Relaxed structures: Pn-3m Cu2O(110) on Fm-3m GeTe(110)

3 cells of Cu2O(110) on 3 of GeTe(110), with [1-11] along [1-1-2]; the film is strained by −0.9% and −0.9% in the plane and +1.5% along its normal. The learned potential PET-MAD placed the film on the substrate, for up to three pairs of terminations. DFT then relaxed up to 6 Å on each side of the interface, with the rest of the substrate held and the rest of the film rigid, and the same atoms of each slab alone.

The interface (96 Cu, 33 Ge, 48 O and 33 Te atoms), relaxed in r2SCAN+rVV10:
210
Lattice="4.2036 5.9447 0 -8.4071 5.9447 0 0 0 60.48" pbc="T T F"
Te 0.003 2.885 7.281
Te -4.201 8.83 7.281
Te 0.002 8.83 7.281
Ge 0.003 0.172 7.575
Ge -4.2 6.117 7.575
Ge 0.003 6.117 7.575
Ge -2.098 3.04 9.169
Ge 2.106 3.04 9.169
Ge -2.098 8.985 9.169
Te -6.303 5.878 9.411
Te -2.099 5.878 9.411
Te 2.104 5.878 9.411
Te 0 2.919 11.612
Te -4.204 8.864 11.612
Te 0 8.864 11.612
Ge 0.002 0.193 11.695
Ge -4.202 6.138 11.695
Ge 0.002 6.138 11.695
Ge -2.102 2.972 13.647
Ge 2.102 2.972 13.647
Te -6.305 5.945 13.647
Te -2.102 5.945 13.647
Te 2.102 5.945 13.647
Ge -2.102 8.917 13.647
Ge 0 0 15.749
Te -4.204 2.972 15.749
Te 0 2.972 15.749
Ge -4.204 5.945 15.749
Ge 0 5.945 15.749
Te -4.204 8.917 15.749
Ge -2.102 2.972 17.851
Ge 2.102 2.972 17.851
Te -6.305 5.945 17.851
Te -2.102 5.945 17.851
Te 2.102 5.945 17.851
Ge -2.102 8.917 17.851
Ge 0 0 19.953
Te -4.204 2.972 19.953
Te 0 2.972 19.953
Ge -4.204 5.945 19.953
Ge 0 5.945 19.953
Te -4.204 8.917 19.953
Ge -2.102 2.972 22.055
Ge 2.102 2.972 22.055
Te -6.305 5.945 22.055
Te -2.102 5.945 22.055
Te 2.102 5.945 22.055
Ge -2.102 8.917 22.055
Te -4.204 2.993 24.085
Te 0.011 2.982 24.1
Ge -4.168 5.762 24.058
Te -4.176 8.941 24.096
Ge 0.027 5.774 24.217
Ge -4.074 11.733 24.167
Te 2.09 5.937 26.219
Ge -2.27 2.809 26.318
Te -6.282 5.932 26.275
Te -2.104 5.921 26.252
Ge -6.184 8.739 26.355
Ge -2.141 8.732 26.499
Ge 0.016 5.598 27.919
Te 0.002 2.952 28.127
Te -4.206 2.998 28.4
Te -4.17 8.879 28.392
Ge -7.899 5.642 28.593
Ge -4.529 5.805 29.096
Cu -0.139 6.909 29.89
Cu -6.405 4.571 30.073
Cu 0.676 2.582 30.407
O -3.683 6.181 30.909
O -0.232 5.527 31.211
Cu -2.641 7.686 31.235
O -5.21 10.244 31.177
O -2.267 2.478 31.263
Cu -1.248 3.98 31.341
Cu 1.487 4.866 31.301
O -1.65 9.228 31.414
Cu -4.127 11.691 31.389
Cu -4.03 2.896 31.477
Cu -5.407 6.707 31.467
O -7.181 7.193 31.625
Cu -3.367 5.34 32.545
Cu -4.849 9.378 32.724
Cu -1.96 1.54 32.77
Cu -0.599 6.445 32.757
Cu -2.004 10.282 32.867
Cu 0.808 2.397 32.99
O -3.13 4.575 34.221
Cu -4.118 3.018 34.264
Cu -1.371 4.058 34.289
Cu 1.476 5.016 34.317
O -6.541 5.455 34.288
Cu -8.305 5.964 34.323
O 2.552 6.493 34.286
Cu -5.492 6.96 34.288
O -0.94 7.429 34.279
Cu -2.698 7.947 34.29
O -4.453 8.471 34.279
O 0.389 3.549 34.355
Cu -2.011 1.509 35.798
Cu 0.791 2.5 35.795
Cu -6.215 4.481 35.795
Cu -3.412 5.472 35.798
Cu -0.61 6.463 35.795
Cu -4.813 9.435 35.798
O -2.354 2.477 37.319
Cu -4.115 2.992 37.317
Cu -1.312 3.986 37.318
Cu 1.489 4.974 37.317
O -0.269 5.494 37.318
Cu -8.318 5.968 37.318
O -3.755 6.441 37.319
Cu -5.517 6.955 37.317
O -7.275 7.476 37.318
Cu -2.714 7.95 37.318
O -1.671 9.458 37.318
O -5.156 10.404 37.319
Cu -2.011 1.509 38.839
Cu 0.791 2.499 38.841
Cu -6.215 4.481 38.841
Cu -3.412 5.472 38.839
Cu -0.61 6.462 38.841
Cu -4.814 9.435 38.839
Cu -4.115 2.996 40.362
O 0.448 3.468 40.362
Cu -1.313 3.983 40.361
O -3.072 4.504 40.362
Cu 1.49 4.977 40.362
O -6.558 5.45 40.362
Cu -8.319 5.964 40.361
O 2.533 6.485 40.362
Cu -5.516 6.959 40.362
O -0.953 7.431 40.362
Cu -2.714 7.946 40.361
O -4.473 8.467 40.362
Cu -2.011 1.509 41.885
Cu 0.791 2.5 41.883
Cu -6.215 4.481 41.883
Cu -3.412 5.472 41.885
Cu -0.61 6.463 41.883
Cu -4.813 9.435 41.885
O -2.354 2.477 43.406
Cu -4.115 2.992 43.404
Cu -1.312 3.986 43.405
Cu 1.489 4.974 43.404
O -0.269 5.494 43.406
Cu -8.318 5.968 43.405
O -3.755 6.441 43.406
Cu -5.517 6.955 43.404
O -7.275 7.476 43.406
Cu -2.714 7.95 43.405
O -1.671 9.458 43.406
O -5.156 10.404 43.406
Cu -2.011 1.509 44.927
Cu 0.791 2.499 44.929
Cu -6.215 4.481 44.929
Cu -3.412 5.472 44.927
Cu -0.61 6.462 44.929
Cu -4.814 9.435 44.927
Cu -4.115 2.996 46.449
O 0.448 3.468 46.45
Cu -1.313 3.983 46.448
O -3.072 4.504 46.449
Cu 1.49 4.977 46.449
O -6.558 5.45 46.45
Cu -8.319 5.964 46.448
O 2.533 6.485 46.449
Cu -5.516 6.959 46.449
O -0.953 7.431 46.45
Cu -2.714 7.946 46.448
O -4.473 8.467 46.449
Cu -2.011 1.509 47.972
Cu 0.791 2.5 47.97
Cu -6.215 4.481 47.97
Cu -3.412 5.472 47.972
Cu -0.61 6.463 47.97
Cu -4.813 9.435 47.972
O -2.363 2.505 49.455
Cu -4.121 3.048 49.475
Cu -1.338 4.03 49.48
Cu 1.484 5.029 49.475
O -0.283 5.536 49.51
Cu -8.344 6.012 49.48
O -3.764 6.468 49.455
Cu -5.522 7.011 49.475
O -7.289 7.517 49.51
Cu -2.739 7.993 49.48
O -1.684 9.499 49.51
O -5.166 10.431 49.455
Cu -3.368 5.351 50.87
Cu 2.236 7.332 50.87
Cu -4.769 9.314 50.87
Cu 0.76 2.579 51.026
Cu -6.246 4.56 51.026
Cu -0.641 6.542 51.026
Cu 0.111 0.236 52.357
Cu -4.286 3.147 52.357
Cu -1.29 4.199 52.357
Cu 1.318 5.129 52.357
Cu -5.687 7.111 52.357
Cu -2.692 8.162 52.357
O 0.398 3.587 52.494
O -3.094 4.546 52.547
O -6.608 5.568 52.494
O 2.511 6.528 52.547
O -1.003 7.55 52.494
O -4.495 8.509 52.547
Cu -2.288 2.239 53.206
Cu -3.689 6.202 53.206
Cu -5.09 10.165 53.206

The strained slab of Pn-3m Cu2O(110) alone (96 Cu and 48 O atoms), relaxed in r2SCAN+rVV10:
144
Lattice="4.2036 5.9447 0 -8.4071 5.9447 0 0 0 35.84" pbc="T T F"
Cu -6.338 5.213 6.629
Cu -1.056 6.893 6.631
Cu 0.461 3.532 6.758
O 1.118 1.863 7.142
O -0.187 5.302 7.15
O -1.833 9.429 7.247
O -3.927 6.492 7.276
Cu -5.549 7.281 7.336
Cu 0.1 0.354 7.38
O -2.558 2.56 7.361
Cu -2.969 8.014 7.363
Cu -0.081 8.958 7.402
O -5.005 10.693 7.382
Cu -1.671 4.14 7.592
Cu 1.696 5.367 7.59
Cu -2.111 1.622 8.849
Cu -3.529 5.553 8.8
Cu -4.758 9.623 8.83
Cu 0.88 2.439 8.934
Cu -0.484 6.165 8.888
Cu -2.002 10.237 8.942
Cu -4.17 2.977 10.307
Cu -1.36 4.011 10.312
O -3.14 4.516 10.296
Cu 1.505 5.019 10.325
O -6.516 5.476 10.333
Cu -8.264 6.047 10.325
O 2.571 6.529 10.31
Cu -5.509 7.013 10.309
O -0.947 7.352 10.267
Cu -2.698 7.935 10.3
O -4.452 8.518 10.289
O 0.424 3.521 10.368
Cu -2.004 1.512 11.834
Cu 0.798 2.503 11.832
Cu -6.208 4.484 11.832
Cu -3.405 5.475 11.834
Cu -0.603 6.466 11.832
Cu -4.806 9.438 11.834
O -2.347 2.48 13.355
Cu -4.108 2.995 13.353
Cu -1.305 3.99 13.354
Cu 1.496 4.977 13.353
O -0.262 5.498 13.354
Cu -8.311 5.971 13.354
O -3.748 6.444 13.355
Cu -5.51 6.958 13.353
O -7.268 7.479 13.354
Cu -2.707 7.953 13.354
O -1.664 9.461 13.354
O -5.149 10.407 13.355
Cu -2.004 1.512 14.875
Cu 0.798 2.502 14.877
Cu -6.208 4.484 14.877
Cu -3.405 5.475 14.875
Cu -0.603 6.466 14.877
Cu -4.807 9.438 14.875
Cu -4.108 2.999 16.398
O 0.455 3.471 16.398
Cu -1.306 3.986 16.397
O -3.065 4.507 16.398
Cu 1.497 4.98 16.398
O -6.551 5.453 16.398
Cu -8.312 5.968 16.397
O 2.54 6.488 16.398
Cu -5.509 6.962 16.398
O -0.946 7.434 16.398
Cu -2.707 7.949 16.397
O -4.466 8.47 16.398
Cu -2.004 1.512 17.921
Cu 0.798 2.503 17.919
Cu -6.208 4.484 17.919
Cu -3.405 5.475 17.921
Cu -0.603 6.466 17.919
Cu -4.806 9.438 17.921
O -2.347 2.48 19.442
Cu -4.108 2.995 19.441
Cu -1.305 3.99 19.441
Cu 1.496 4.977 19.441
O -0.262 5.498 19.442
Cu -8.311 5.971 19.441
O -3.748 6.444 19.442
Cu -5.51 6.958 19.441
O -7.268 7.479 19.442
Cu -2.707 7.953 19.441
O -1.664 9.461 19.442
O -5.149 10.407 19.442
Cu -2.004 1.512 20.963
Cu 0.798 2.502 20.965
Cu -6.208 4.484 20.965
Cu -3.405 5.475 20.963
Cu -0.603 6.466 20.965
Cu -4.807 9.438 20.963
Cu -4.108 2.999 22.485
O 0.455 3.471 22.486
Cu -1.306 3.986 22.484
O -3.065 4.507 22.485
Cu 1.497 4.98 22.485
O -6.551 5.453 22.486
Cu -8.312 5.968 22.484
O 2.54 6.488 22.485
Cu -5.509 6.962 22.485
O -0.946 7.434 22.486
Cu -2.707 7.949 22.484
O -4.466 8.47 22.485
Cu -2.004 1.512 24.009
Cu 0.798 2.503 24.006
Cu -6.208 4.484 24.006
Cu -3.405 5.475 24.009
Cu -0.603 6.466 24.006
Cu -4.806 9.438 24.009
O -2.356 2.508 25.491
Cu -4.114 3.051 25.511
Cu -1.331 4.033 25.516
Cu 1.491 5.032 25.511
O -0.276 5.539 25.546
Cu -8.337 6.015 25.516
O -3.757 6.471 25.491
Cu -5.515 7.014 25.511
O -7.282 7.521 25.546
Cu -2.732 7.996 25.516
O -1.677 9.502 25.546
O -5.159 10.434 25.491
Cu -1.96 1.391 26.906
Cu -3.361 5.354 26.906
Cu -4.763 9.317 26.906
Cu 0.767 2.582 27.062
Cu -6.239 4.564 27.062
Cu -0.634 6.545 27.062
Cu 0.118 0.239 28.393
Cu -4.279 3.151 28.393
Cu -1.284 4.202 28.393
Cu 1.325 5.132 28.393
Cu -5.68 7.114 28.393
Cu -2.685 8.165 28.393
O 0.405 3.59 28.53
O -6.601 5.571 28.53
O -0.996 7.553 28.53
O -3.087 4.549 28.583
O 2.518 6.531 28.583
O -4.488 8.512 28.583
Cu -2.281 2.242 29.242
Cu -3.682 6.205 29.242
Cu -5.084 10.168 29.242
